Relaxed structures from a DFT study of O at the Σ13 (31-40)[0001] symmetric tilt grain boundary in hcp Ru

They can include metastable forms and reference structures, such as a clean host or a free molecule. Learned potentials proposed many of the starting structures, and made any amorphous part.

A periodic cell (ORu144), relaxed in r2SCAN with the first 24 atoms held:
145
Lattice="8.5247 0 0 4.2623 9.7498 0 0 0 23.9904" pbc="T T T"
Ru 3.197 2.252 0.565
Ru 7.459 2.252 0.565
Ru 5.328 8.077 0.669
Ru 9.591 8.077 0.669
Ru 7.459 9.561 0.87
Ru 11.722 9.561 0.87
Ru 5.328 5.434 0.982
Ru 9.591 5.434 0.982
Ru 3.197 6.902 1.822
Ru 7.459 6.902 1.822
Ru 5.328 2.799 1.96
Ru 9.591 2.799 1.96
Ru 5.328 7.674 22.031
Ru 9.591 7.674 22.031
Ru 3.197 2.027 22.169
Ru 7.459 2.027 22.169
Ru 1.066 0.559 23.008
Ru 5.328 0.559 23.008
Ru 3.197 4.686 23.12
Ru 7.459 4.686 23.12
Ru 5.328 3.202 23.321
Ru 9.591 3.202 23.321
Ru 3.197 7.127 23.426
Ru 7.459 7.127 23.426
Ru 3.198 4.309 2.208
Ru 7.459 4.311 2.213
Ru 1.065 0.192 2.476
Ru 5.326 0.193 2.475
Ru 3.195 1.635 3.042
Ru 7.459 1.639 3.036
Ru 5.327 7.283 3.229
Ru 9.588 7.28 3.229
Ru 7.459 8.791 3.57
Ru 11.723 8.791 3.571
Ru 5.329 4.681 3.734
Ru 9.594 4.676 3.731
Ru 3.199 6.14 4.306
Ru 7.457 6.152 4.316
Ru 1.068 2.045 4.528
Ru 5.325 2.042 4.52
Ru 3.2 3.549 4.863
Ru 7.468 3.554 4.858
Ru 5.334 9.183 5.066
Ru 9.582 9.182 5.058
Ru 3.179 0.92 5.62
Ru 7.469 0.915 5.588
Ru 9.592 6.539 5.789
Ru 5.327 6.553 5.801
Ru 11.723 8.038 6.138
Ru 7.445 8.058 6.18
Ru 5.329 3.94 6.38
Ru 9.595 3.946 6.376
Ru 3.209 5.417 6.912
Ru 7.46 5.439 6.91
Ru 5.425 1.398 7.036
Ru 1.001 1.344 7.094
Ru 3.179 2.798 7.463
Ru 7.469 2.848 7.474
Ru 9.691 8.348 7.63
Ru 5.252 8.41 7.659
Ru 2.83 0.199 8.339
Ru 7.486 0.199 8.311
O 4.733 0.229 8.427
Ru 5.327 5.814 8.407
Ru 9.594 5.83 8.4
Ru 7.444 7.325 8.743
Ru 3.204 7.295 8.779
Ru 5.325 3.198 8.964
Ru 9.594 3.218 8.96
Ru 3.196 4.67 9.499
Ru 7.463 4.701 9.486
Ru 0.981 0.599 9.973
Ru 3.167 2.083 10.102
Ru 7.484 2.174 10.104
Ru 5.491 0.608 10.165
Ru 5.329 7.711 10.177
Ru 9.583 7.709 10.183
Ru 5.34 5.1 11.118
Ru 9.591 5.101 11.12
Ru 7.404 9.178 11.111
Ru 11.763 9.121 11.193
Ru 3.209 6.519 11.337
Ru 7.465 6.552 11.33
Ru 5.305 2.724 11.503
Ru 9.603 2.701 11.481
Ru 5.347 7.495 12.564
Ru 9.592 7.496 12.573
Ru 3.195 1.696 12.7
Ru 7.472 1.717 12.695
Ru 1.063 0.224 12.902
Ru 5.333 0.196 12.916
Ru 3.203 4.335 13.004
Ru 7.462 4.342 13.008
Ru 5.329 2.871 13.874
Ru 9.593 2.871 13.863
Ru 3.203 6.968 13.962
Ru 7.465 6.963 13.972
Ru 5.332 5.462 14.234
Ru 9.594 5.462 14.235
Ru 7.458 9.569 14.495
Ru 11.722 9.574 14.488
Ru 5.327 8.125 15.041
Ru 9.595 8.125 15.048
Ru 3.198 2.471 15.267
Ru 7.462 2.474 15.262
Ru 1.066 0.963 15.595
Ru 5.329 0.964 15.595
Ru 3.199 5.077 15.752
Ru 7.462 5.076 15.755
Ru 5.33 3.608 16.345
Ru 9.593 3.608 16.342
Ru 7.46 7.708 16.538
Ru 11.724 7.707 16.537
Ru 5.329 6.205 16.869
Ru 9.592 6.204 16.872
Ru 3.198 0.564 17.09
Ru 7.46 0.565 17.09
Ru 5.329 8.834 17.628
Ru 9.592 8.833 17.629
Ru 3.198 3.201 17.833
Ru 7.461 3.2 17.833
Ru 1.067 1.692 18.188
Ru 5.329 1.692 18.19
Ru 3.199 5.811 18.38
Ru 7.461 5.81 18.381
Ru 5.33 4.327 18.93
Ru 9.592 4.328 18.929
Ru 7.46 8.437 19.14
Ru 11.723 8.437 19.139
Ru 5.329 6.936 19.468
Ru 9.591 6.936 19.468
Ru 3.198 1.285 19.68
Ru 7.46 1.285 19.68
Ru 5.329 9.565 20.255
Ru 9.592 9.566 20.256
Ru 3.198 3.926 20.425
Ru 7.461 3.926 20.425
Ru 1.066 2.42 20.763
Ru 5.329 2.42 20.762
Ru 3.198 6.517 20.954
Ru 7.46 6.517 20.955
Ru 5.329 5.072 21.518
Ru 9.591 5.073 21.519
Ru 7.46 9.19 21.781
Ru 11.722 9.19 21.781

A slab (Ru143, net moment 3.9 μB), relaxed in r2SCAN with the first 24 atoms held:
143
Lattice="8.5247 0 0 4.2623 9.7498 0 0 0 35.93" pbc="T T F"
Ru 5.33 7.684 16.009
Ru 9.592 7.684 16.009
Ru 3.198 2.045 16.14
Ru 7.461 2.045 16.14
Ru 1.067 0.569 16.972
Ru 5.33 0.569 16.972
Ru 3.198 4.705 17.089
Ru 7.461 4.705 17.089
Ru 5.329 3.214 17.297
Ru 9.592 3.214 17.297
Ru 3.198 7.139 17.406
Ru 7.461 7.139 17.406
Ru 3.198 2.265 18.526
Ru 7.461 2.265 18.526
Ru 5.33 8.091 18.634
Ru 9.592 8.091 18.634
Ru 7.461 9.581 18.842
Ru 11.723 9.581 18.842
Ru 5.33 5.447 18.957
Ru 9.592 5.447 18.957
Ru 3.198 6.922 19.791
Ru 7.461 6.922 19.791
Ru 5.329 2.812 19.922
Ru 9.592 2.812 19.922
Ru 5.33 7.523 6.499
Ru 9.588 7.523 6.499
Ru 3.197 1.687 6.699
Ru 7.46 1.689 6.699
Ru 1.067 0.051 7.06
Ru 5.329 0.051 7.059
Ru 3.198 4.258 7.246
Ru 7.46 4.259 7.246
Ru 5.329 2.835 7.648
Ru 9.591 2.834 7.648
Ru 3.196 6.953 7.86
Ru 7.459 6.953 7.862
Ru 5.329 5.445 8.272
Ru 9.592 5.445 8.272
Ru 7.46 9.542 8.494
Ru 11.722 9.542 8.493
Ru 5.328 8.072 8.981
Ru 9.591 8.072 8.981
Ru 3.198 2.462 9.141
Ru 7.46 2.462 9.141
Ru 1.067 0.969 9.568
Ru 5.329 0.969 9.568
Ru 3.198 5.079 9.763
Ru 7.461 5.079 9.763
Ru 5.329 3.585 10.223
Ru 9.591 3.585 10.223
Ru 7.46 7.689 10.482
Ru 11.723 7.688 10.481
Ru 5.33 6.186 10.864
Ru 9.591 6.186 10.864
Ru 3.198 0.563 11.078
Ru 7.46 0.563 11.078
Ru 5.328 8.827 11.577
Ru 9.591 8.827 11.577
Ru 3.198 3.193 11.771
Ru 7.46 3.193 11.771
Ru 1.067 1.683 12.151
Ru 5.329 1.683 12.152
Ru 3.198 5.81 12.366
Ru 7.46 5.81 12.367
Ru 5.328 4.323 12.872
Ru 9.591 4.322 12.872
Ru 7.46 8.441 13.09
Ru 11.722 8.441 13.09
Ru 5.329 6.936 13.441
Ru 9.592 6.936 13.441
Ru 3.198 1.294 13.648
Ru 7.46 1.294 13.648
Ru 5.329 9.572 14.221
Ru 9.591 9.572 14.221
Ru 3.198 3.932 14.377
Ru 7.46 3.932 14.377
Ru 1.067 2.425 14.729
Ru 5.33 2.425 14.729
Ru 3.198 6.528 14.931
Ru 7.46 6.528 14.93
Ru 5.329 5.077 15.479
Ru 9.591 5.077 15.479
Ru 7.46 9.199 15.752
Ru 11.723 9.199 15.752
Ru 3.199 4.327 20.182
Ru 7.46 4.327 20.182
Ru 1.067 0.206 20.453
Ru 5.329 0.205 20.452
Ru 3.198 1.656 21
Ru 7.46 1.656 21
Ru 5.33 7.298 21.2
Ru 9.592 7.303 21.203
Ru 7.458 8.809 21.553
Ru 11.724 8.809 21.553
Ru 5.329 4.696 21.72
Ru 9.591 4.698 21.71
Ru 3.198 6.168 22.284
Ru 7.46 6.168 22.284
Ru 1.067 2.065 22.489
Ru 5.329 2.064 22.491
Ru 3.2 3.568 22.844
Ru 7.458 3.568 22.844
Ru 5.329 9.196 23.062
Ru 9.591 9.2 23.054
Ru 3.2 0.938 23.558
Ru 7.458 0.938 23.558
Ru 5.329 6.559 23.77
Ru 9.591 6.563 23.779
Ru 7.463 8.068 24.159
Ru 11.72 8.068 24.158
Ru 5.329 3.943 24.383
Ru 9.591 3.954 24.357
Ru 3.2 5.438 24.85
Ru 7.458 5.438 24.85
Ru 1.067 1.313 25.058
Ru 5.329 1.315 25.077
Ru 3.203 2.815 25.463
Ru 7.456 2.815 25.463
Ru 5.329 8.455 25.701
Ru 9.591 8.474 25.712
Ru 3.192 0.207 26.153
Ru 7.466 0.206 26.153
Ru 5.329 5.831 26.383
Ru 9.591 5.834 26.358
Ru 7.465 7.33 26.785
Ru 11.717 7.33 26.785
Ru 9.591 3.213 26.949
Ru 5.328 3.204 26.993
Ru 3.193 4.667 27.43
Ru 7.464 4.667 27.429
Ru 1.067 0.555 27.646
Ru 5.329 0.589 27.657
Ru 3.155 2.06 28.037
Ru 7.499 2.06 28.036
Ru 5.329 7.669 28.287
Ru 9.591 7.734 28.267
Ru 7.451 9.158 28.651
Ru 11.732 9.158 28.651
Ru 9.591 4.933 28.888
Ru 5.328 5.069 28.858
Ru 3.142 6.584 29.239
Ru 7.515 6.584 29.24
Ru 9.59 2.604 29.423

A slab (ORu144, net moment 2.1 μB), relaxed in r2SCAN with the first 24 atoms held:
145
Lattice="8.5247 0 0 4.2623 9.7498 0 0 0 35.93" pbc="T T F"
Ru 5.33 7.684 16.009
Ru 9.592 7.684 16.009
Ru 3.198 2.045 16.14
Ru 7.461 2.045 16.14
Ru 1.067 0.569 16.972
Ru 5.33 0.569 16.972
Ru 3.198 4.705 17.089
Ru 7.461 4.705 17.089
Ru 5.33 3.214 17.297
Ru 9.592 3.214 17.297
Ru 3.198 7.139 17.406
Ru 7.461 7.139 17.406
Ru 3.198 2.265 18.526
Ru 7.461 2.265 18.526
Ru 5.33 8.091 18.634
Ru 9.592 8.091 18.634
Ru 7.461 9.581 18.842
Ru 11.723 9.581 18.842
Ru 5.33 5.447 18.957
Ru 9.592 5.447 18.957
Ru 3.198 6.922 19.791
Ru 7.461 6.922 19.791
Ru 5.33 2.812 19.922
Ru 9.592 2.812 19.922
Ru 5.328 7.522 6.499
Ru 9.591 7.522 6.499
Ru 3.197 1.688 6.699
Ru 7.46 1.688 6.699
Ru 1.067 0.05 7.059
Ru 5.329 0.05 7.059
Ru 3.198 4.258 7.246
Ru 7.46 4.258 7.246
Ru 5.329 2.834 7.648
Ru 9.591 2.834 7.648
Ru 3.196 6.953 7.861
Ru 7.459 6.953 7.861
Ru 5.33 5.445 8.272
Ru 9.592 5.445 8.272
Ru 7.46 9.543 8.493
Ru 11.722 9.543 8.493
Ru 5.329 8.072 8.981
Ru 9.591 8.072 8.981
Ru 3.198 2.462 9.141
Ru 7.46 2.462 9.141
Ru 1.067 0.969 9.568
Ru 5.329 0.969 9.569
Ru 3.198 5.079 9.763
Ru 7.461 5.079 9.763
Ru 5.329 3.585 10.223
Ru 9.591 3.585 10.223
Ru 7.46 7.689 10.482
Ru 11.723 7.689 10.482
Ru 5.33 6.186 10.864
Ru 9.592 6.186 10.864
Ru 3.198 0.563 11.078
Ru 7.46 0.563 11.078
Ru 5.329 8.827 11.577
Ru 9.591 8.827 11.577
Ru 3.198 3.193 11.771
Ru 7.46 3.193 11.771
Ru 1.067 1.683 12.151
Ru 5.329 1.683 12.152
Ru 3.198 5.81 12.367
Ru 7.46 5.81 12.366
Ru 5.329 4.322 12.872
Ru 9.591 4.322 12.872
Ru 7.46 8.441 13.09
Ru 11.722 8.441 13.09
Ru 5.329 6.936 13.441
Ru 9.592 6.936 13.441
Ru 3.198 1.294 13.648
Ru 7.46 1.294 13.648
Ru 5.329 9.572 14.221
Ru 9.592 9.572 14.221
Ru 3.198 3.932 14.377
Ru 7.46 3.932 14.376
Ru 1.067 2.425 14.729
Ru 5.33 2.425 14.729
Ru 3.198 6.528 14.93
Ru 7.46 6.528 14.93
Ru 5.33 5.077 15.479
Ru 9.592 5.077 15.479
Ru 7.461 9.199 15.752
Ru 11.723 9.199 15.752
Ru 3.198 4.327 20.177
Ru 7.462 4.327 20.177
Ru 1.068 0.204 20.456
Ru 5.329 0.206 20.452
Ru 3.198 1.658 21.002
Ru 7.46 1.657 21.004
Ru 5.329 7.303 21.203
Ru 9.591 7.302 21.202
Ru 7.46 8.809 21.554
Ru 11.722 8.809 21.551
Ru 5.329 4.7 21.709
Ru 9.591 4.699 21.71
Ru 3.198 6.17 22.285
Ru 7.459 6.172 22.284
Ru 1.067 2.065 22.493
Ru 5.33 2.064 22.491
Ru 3.199 3.568 22.841
Ru 7.461 3.57 22.843
Ru 5.329 9.202 23.055
Ru 9.591 9.199 23.056
Ru 3.199 0.939 23.566
Ru 7.463 0.936 23.559
Ru 5.329 6.559 23.782
Ru 9.587 6.56 23.781
Ru 7.455 8.07 24.163
Ru 11.721 8.072 24.159
Ru 5.33 3.954 24.354
Ru 9.593 3.957 24.355
Ru 3.198 5.44 24.861
Ru 7.456 5.441 24.856
Ru 1.069 1.312 25.069
Ru 5.335 1.313 25.067
Ru 3.204 2.816 25.445
Ru 7.463 2.817 25.449
Ru 5.317 8.462 25.721
Ru 9.584 8.464 25.696
Ru 3.209 0.209 26.166
Ru 7.468 0.203 26.171
Ru 9.584 5.843 26.357
Ru 5.318 5.851 26.375
Ru 7.434 7.343 26.797
Ru 11.706 7.34 26.764
Ru 5.332 3.206 26.948
Ru 9.599 3.2 26.956
Ru 7.475 4.665 27.437
Ru 3.205 4.677 27.459
Ru 1.086 0.589 27.644
Ru 5.346 0.579 27.655
Ru 3.197 2.086 28.073
Ru 7.467 2.081 28.069
Ru 5.317 7.698 28.315
Ru 9.566 7.723 28.252
Ru 11.691 9.124 28.718
Ru 7.474 9.152 28.678
Ru 5.361 4.895 28.866
Ru 9.609 4.909 28.89
Ru 3.098 6.603 29.238
Ru 7.499 6.553 29.237
Ru 5.34 2.631 29.428
Ru 9.599 2.635 29.439
O 4.258 8.027 30.018

A slab (ORu144, net moment 2.2 μB), relaxed in r2SCAN with the first 24 atoms held:
145
Lattice="8.5247 0 0 4.2623 9.7498 0 0 0 35.93" pbc="T T F"
Ru 5.33 7.684 16.009
Ru 9.592 7.684 16.009
Ru 3.198 2.045 16.14
Ru 7.461 2.045 16.14
Ru 1.067 0.569 16.972
Ru 5.33 0.569 16.972
Ru 3.198 4.705 17.089
Ru 7.461 4.705 17.089
Ru 5.33 3.214 17.297
Ru 9.592 3.214 17.297
Ru 3.198 7.139 17.406
Ru 7.461 7.139 17.406
Ru 3.198 2.265 18.526
Ru 7.461 2.265 18.526
Ru 5.33 8.091 18.634
Ru 9.592 8.091 18.634
Ru 7.461 9.581 18.842
Ru 11.723 9.581 18.842
Ru 5.33 5.447 18.957
Ru 9.592 5.447 18.957
Ru 3.198 6.922 19.791
Ru 7.461 6.922 19.791
Ru 5.33 2.812 19.922
Ru 9.592 2.812 19.922
Ru 5.328 7.522 6.499
Ru 9.591 7.522 6.499
Ru 3.197 1.688 6.699
Ru 7.46 1.688 6.699
Ru 1.067 0.05 7.059
Ru 5.329 0.05 7.059
Ru 3.198 4.258 7.246
Ru 7.46 4.258 7.246
Ru 5.329 2.834 7.648
Ru 9.591 2.834 7.648
Ru 3.196 6.953 7.861
Ru 7.459 6.953 7.861
Ru 5.329 5.445 8.272
Ru 9.592 5.445 8.272
Ru 7.46 9.543 8.493
Ru 11.722 9.543 8.493
Ru 5.329 8.072 8.981
Ru 9.591 8.072 8.981
Ru 3.198 2.462 9.141
Ru 7.46 2.462 9.141
Ru 1.067 0.969 9.568
Ru 5.329 0.969 9.568
Ru 3.198 5.079 9.763
Ru 7.461 5.079 9.763
Ru 5.329 3.585 10.223
Ru 9.591 3.585 10.223
Ru 7.46 7.689 10.482
Ru 11.723 7.689 10.482
Ru 5.329 6.185 10.864
Ru 9.592 6.185 10.864
Ru 3.198 0.563 11.078
Ru 7.46 0.563 11.078
Ru 5.329 8.827 11.577
Ru 9.591 8.827 11.577
Ru 3.198 3.193 11.771
Ru 7.46 3.193 11.771
Ru 1.067 1.683 12.152
Ru 5.329 1.683 12.152
Ru 3.198 5.81 12.366
Ru 7.46 5.81 12.367
Ru 5.329 4.322 12.872
Ru 9.591 4.322 12.872
Ru 7.46 8.441 13.09
Ru 11.722 8.441 13.09
Ru 5.329 6.936 13.441
Ru 9.592 6.936 13.441
Ru 3.198 1.294 13.648
Ru 7.46 1.294 13.648
Ru 5.329 9.572 14.221
Ru 9.591 9.572 14.221
Ru 3.198 3.932 14.377
Ru 7.46 3.932 14.377
Ru 1.067 2.425 14.729
Ru 5.33 2.425 14.729
Ru 3.198 6.528 14.93
Ru 7.46 6.528 14.93
Ru 5.329 5.077 15.479
Ru 9.592 5.077 15.479
Ru 7.461 9.199 15.752
Ru 11.723 9.199 15.753
Ru 3.198 4.327 20.179
Ru 7.461 4.327 20.179
Ru 1.067 0.205 20.452
Ru 5.33 0.205 20.454
Ru 3.198 1.655 21
Ru 7.461 1.655 21.002
Ru 5.33 7.3 21.203
Ru 9.592 7.299 21.201
Ru 7.46 8.809 21.555
Ru 11.723 8.808 21.558
Ru 5.33 4.699 21.711
Ru 9.591 4.699 21.711
Ru 3.2 6.169 22.283
Ru 7.459 6.168 22.287
Ru 1.068 2.064 22.491
Ru 5.329 2.063 22.489
Ru 3.199 3.567 22.839
Ru 7.459 3.568 22.841
Ru 5.328 9.2 23.058
Ru 9.591 9.199 23.06
Ru 3.198 0.936 23.561
Ru 7.46 0.939 23.565
Ru 5.332 6.56 23.783
Ru 9.592 6.559 23.777
Ru 7.459 8.07 24.157
Ru 11.725 8.069 24.157
Ru 5.328 3.955 24.359
Ru 9.587 3.955 24.353
Ru 3.202 5.44 24.854
Ru 7.457 5.438 24.862
Ru 1.067 1.314 25.066
Ru 5.331 1.312 25.063
Ru 3.197 2.819 25.453
Ru 7.458 2.819 25.453
Ru 5.329 8.458 25.708
Ru 9.589 8.457 25.702
Ru 3.202 0.206 26.164
Ru 7.457 0.2 26.164
Ru 5.331 5.841 26.382
Ru 9.597 5.848 26.356
Ru 7.471 7.339 26.787
Ru 11.714 7.324 26.781
Ru 9.587 3.207 26.947
Ru 5.327 3.198 26.955
Ru 3.184 4.673 27.406
Ru 7.44 4.666 27.472
Ru 1.064 0.583 27.656
Ru 5.334 0.577 27.653
Ru 3.198 2.079 28.056
Ru 7.463 2.073 28.061
Ru 5.338 7.75 28.244
Ru 9.6 7.715 28.288
Ru 11.714 9.114 28.685
Ru 7.447 9.159 28.676
Ru 9.594 4.939 28.857
Ru 5.303 4.92 28.974
Ru 7.479 6.6 29.229
Ru 3.236 6.581 29.299
Ru 5.345 2.576 29.429
Ru 9.589 2.657 29.429
O 4.378 5.733 30.488

A slab (ORu144, net moment 1.1 μB), relaxed in r2SCAN with the first 24 atoms held:
145
Lattice="8.5247 0 0 4.2623 9.7498 0 0 0 35.93" pbc="T T F"
Ru 5.33 7.684 16.009
Ru 9.592 7.684 16.009
Ru 3.198 2.045 16.14
Ru 7.461 2.045 16.14
Ru 1.067 0.569 16.972
Ru 5.33 0.569 16.972
Ru 3.198 4.705 17.089
Ru 7.461 4.705 17.089
Ru 5.33 3.214 17.297
Ru 9.592 3.214 17.297
Ru 3.198 7.139 17.406
Ru 7.461 7.139 17.406
Ru 3.198 2.265 18.526
Ru 7.461 2.265 18.526
Ru 5.33 8.091 18.634
Ru 9.592 8.091 18.634
Ru 7.461 9.581 18.842
Ru 11.723 9.581 18.842
Ru 5.33 5.447 18.957
Ru 9.592 5.447 18.957
Ru 3.198 6.922 19.791
Ru 7.461 6.922 19.791
Ru 5.33 2.812 19.922
Ru 9.592 2.812 19.922
Ru 5.328 7.522 6.499
Ru 9.59 7.522 6.499
Ru 3.197 1.688 6.699
Ru 7.46 1.688 6.699
Ru 1.067 0.05 7.059
Ru 5.329 0.05 7.059
Ru 3.198 4.258 7.246
Ru 7.46 4.258 7.246
Ru 5.329 2.834 7.648
Ru 9.591 2.834 7.648
Ru 3.196 6.953 7.861
Ru 7.459 6.953 7.861
Ru 5.329 5.445 8.272
Ru 9.592 5.445 8.272
Ru 7.46 9.542 8.493
Ru 11.722 9.542 8.493
Ru 5.329 8.072 8.98
Ru 9.591 8.072 8.981
Ru 3.198 2.462 9.141
Ru 7.46 2.462 9.141
Ru 1.067 0.969 9.568
Ru 5.329 0.969 9.568
Ru 3.198 5.079 9.763
Ru 7.461 5.079 9.763
Ru 5.329 3.585 10.223
Ru 9.591 3.585 10.223
Ru 7.46 7.689 10.482
Ru 11.723 7.689 10.482
Ru 5.329 6.185 10.864
Ru 9.592 6.185 10.864
Ru 3.198 0.563 11.078
Ru 7.46 0.563 11.078
Ru 5.329 8.827 11.577
Ru 9.591 8.827 11.577
Ru 3.198 3.193 11.771
Ru 7.46 3.193 11.771
Ru 1.067 1.683 12.151
Ru 5.329 1.683 12.152
Ru 3.198 5.81 12.366
Ru 7.46 5.81 12.366
Ru 5.329 4.322 12.872
Ru 9.591 4.322 12.872
Ru 7.46 8.441 13.09
Ru 11.722 8.441 13.09
Ru 5.329 6.936 13.441
Ru 9.592 6.936 13.44
Ru 3.198 1.294 13.648
Ru 7.46 1.294 13.648
Ru 5.329 9.572 14.221
Ru 9.591 9.572 14.221
Ru 3.198 3.932 14.377
Ru 7.46 3.932 14.377
Ru 1.067 2.425 14.729
Ru 5.33 2.425 14.729
Ru 3.198 6.528 14.93
Ru 7.46 6.528 14.93
Ru 5.329 5.077 15.479
Ru 9.592 5.077 15.479
Ru 7.46 9.199 15.752
Ru 11.723 9.199 15.752
Ru 3.198 4.327 20.177
Ru 7.46 4.327 20.178
Ru 1.067 0.207 20.454
Ru 5.329 0.204 20.456
Ru 3.198 1.657 21
Ru 7.46 1.657 21.001
Ru 5.33 7.299 21.201
Ru 9.592 7.302 21.201
Ru 7.459 8.808 21.557
Ru 11.723 8.808 21.555
Ru 5.329 4.698 21.71
Ru 9.592 4.7 21.707
Ru 3.197 6.171 22.284
Ru 7.461 6.17 22.285
Ru 1.067 2.06 22.487
Ru 5.329 2.065 22.49
Ru 3.196 3.568 22.843
Ru 7.462 3.569 22.843
Ru 5.328 9.197 23.063
Ru 9.591 9.2 23.055
Ru 3.199 0.936 23.559
Ru 7.459 0.937 23.56
Ru 5.33 6.56 23.782
Ru 9.592 6.559 23.788
Ru 7.46 8.069 24.161
Ru 11.722 8.069 24.159
Ru 5.329 3.957 24.356
Ru 9.59 3.958 24.364
Ru 3.199 5.44 24.858
Ru 7.46 5.441 24.858
Ru 1.066 1.313 25.059
Ru 5.33 1.314 25.072
Ru 3.2 2.814 25.445
Ru 7.457 2.818 25.451
Ru 5.332 8.455 25.71
Ru 9.592 8.462 25.705
Ru 3.199 0.205 26.164
Ru 7.459 0.2 26.167
Ru 9.59 5.843 26.348
Ru 5.328 5.847 26.366
Ru 7.465 7.35 26.801
Ru 11.724 7.351 26.791
Ru 5.33 3.208 26.95
Ru 9.592 3.169 26.93
Ru 3.189 4.66 27.424
Ru 7.475 4.668 27.436
Ru 1.067 0.574 27.655
Ru 5.326 0.554 27.664
Ru 3.198 2.083 28.064
Ru 7.449 2.077 28.064
Ru 5.327 7.688 28.295
Ru 9.581 7.709 28.311
Ru 7.441 9.166 28.674
Ru 11.756 9.166 28.675
Ru 5.335 4.938 28.874
Ru 9.592 4.911 28.973
Ru 3.181 6.524 29.219
Ru 7.431 6.582 29.252
Ru 5.318 2.664 29.437
Ru 9.581 2.651 29.418
O 9.809 6.589 30.058

A slab (ORu144, net moment 3.6 μB), relaxed in r2SCAN with the first 24 atoms held:
145
Lattice="8.5247 0 0 4.2623 9.7498 0 0 0 35.93" pbc="T T F"
Ru 5.33 7.684 16.009
Ru 9.592 7.684 16.009
Ru 3.198 2.045 16.14
Ru 7.461 2.045 16.14
Ru 1.067 0.569 16.972
Ru 5.33 0.569 16.972
Ru 3.198 4.705 17.089
Ru 7.461 4.705 17.089
Ru 5.33 3.214 17.297
Ru 9.592 3.214 17.297
Ru 3.198 7.139 17.406
Ru 7.461 7.139 17.406
Ru 3.198 2.265 18.526
Ru 7.461 2.265 18.526
Ru 5.33 8.091 18.634
Ru 9.592 8.091 18.634
Ru 7.461 9.581 18.842
Ru 11.723 9.581 18.842
Ru 5.33 5.447 18.957
Ru 9.592 5.447 18.957
Ru 3.198 6.922 19.791
Ru 7.461 6.922 19.791
Ru 5.33 2.812 19.922
Ru 9.592 2.812 19.922
Ru 5.328 7.522 6.499
Ru 9.59 7.522 6.499
Ru 3.197 1.688 6.699
Ru 7.46 1.688 6.699
Ru 1.067 0.05 7.059
Ru 5.329 0.05 7.059
Ru 3.198 4.258 7.246
Ru 7.46 4.258 7.246
Ru 5.329 2.834 7.648
Ru 9.591 2.834 7.648
Ru 3.196 6.953 7.861
Ru 7.459 6.953 7.861
Ru 5.329 5.445 8.272
Ru 9.592 5.445 8.272
Ru 7.46 9.542 8.493
Ru 11.722 9.542 8.493
Ru 5.329 8.072 8.98
Ru 9.591 8.072 8.98
Ru 3.198 2.462 9.141
Ru 7.46 2.462 9.141
Ru 1.067 0.969 9.568
Ru 5.329 0.969 9.568
Ru 3.198 5.079 9.763
Ru 7.461 5.079 9.763
Ru 5.329 3.585 10.223
Ru 9.591 3.585 10.223
Ru 7.46 7.689 10.482
Ru 11.723 7.689 10.482
Ru 5.329 6.185 10.864
Ru 9.592 6.185 10.864
Ru 3.198 0.563 11.078
Ru 7.46 0.563 11.078
Ru 5.329 8.827 11.577
Ru 9.591 8.827 11.577
Ru 3.198 3.193 11.771
Ru 7.46 3.193 11.771
Ru 1.067 1.683 12.151
Ru 5.329 1.683 12.152
Ru 3.198 5.81 12.366
Ru 7.46 5.81 12.366
Ru 5.329 4.322 12.872
Ru 9.591 4.322 12.872
Ru 7.46 8.441 13.09
Ru 11.722 8.441 13.09
Ru 5.329 6.936 13.441
Ru 9.592 6.936 13.44
Ru 3.198 1.294 13.648
Ru 7.46 1.294 13.648
Ru 5.329 9.572 14.221
Ru 9.591 9.572 14.221
Ru 3.198 3.932 14.377
Ru 7.46 3.932 14.377
Ru 1.067 2.425 14.729
Ru 5.33 2.425 14.729
Ru 3.198 6.528 14.93
Ru 7.46 6.528 14.93
Ru 5.329 5.077 15.479
Ru 9.592 5.077 15.479
Ru 7.461 9.199 15.752
Ru 11.723 9.199 15.752
Ru 3.197 4.326 20.179
Ru 7.461 4.326 20.179
Ru 1.067 0.205 20.453
Ru 5.33 0.205 20.451
Ru 3.198 1.655 21.001
Ru 7.46 1.655 21.002
Ru 5.33 7.301 21.205
Ru 9.592 7.301 21.201
Ru 7.46 8.81 21.554
Ru 11.723 8.809 21.554
Ru 5.329 4.698 21.706
Ru 9.592 4.696 21.711
Ru 3.197 6.168 22.282
Ru 7.461 6.168 22.282
Ru 1.067 2.064 22.492
Ru 5.329 2.063 22.49
Ru 3.199 3.567 22.842
Ru 7.459 3.567 22.842
Ru 5.329 9.203 23.058
Ru 9.591 9.199 23.055
Ru 3.2 0.939 23.568
Ru 7.458 0.939 23.568
Ru 5.329 6.561 23.771
Ru 9.591 6.564 23.78
Ru 7.458 8.07 24.154
Ru 11.725 8.07 24.153
Ru 5.329 3.957 24.357
Ru 9.591 3.951 24.359
Ru 3.2 5.438 24.854
Ru 7.458 5.439 24.854
Ru 1.067 1.319 25.068
Ru 5.329 1.315 25.073
Ru 3.206 2.82 25.466
Ru 7.452 2.82 25.466
Ru 9.591 8.447 25.687
Ru 5.329 8.46 25.708
Ru 3.2 0.206 26.162
Ru 7.458 0.205 26.162
Ru 5.329 5.845 26.346
Ru 9.591 5.838 26.365
Ru 7.458 7.33 26.787
Ru 11.725 7.33 26.787
Ru 5.329 3.21 26.972
Ru 9.591 3.207 26.963
Ru 3.206 4.688 27.443
Ru 7.45 4.688 27.443
Ru 1.067 0.582 27.65
Ru 5.329 0.542 27.659
Ru 3.207 2.064 28.066
Ru 7.448 2.063 28.065
Ru 5.328 7.687 28.282
Ru 9.591 7.723 28.272
Ru 7.445 9.139 28.677
Ru 11.738 9.139 28.677
Ru 9.591 4.941 28.871
Ru 5.327 4.983 28.976
Ru 3.176 6.598 29.245
Ru 7.481 6.598 29.245
Ru 5.329 2.557 29.424
Ru 9.59 2.64 29.437
O 5.324 4.01 30.62
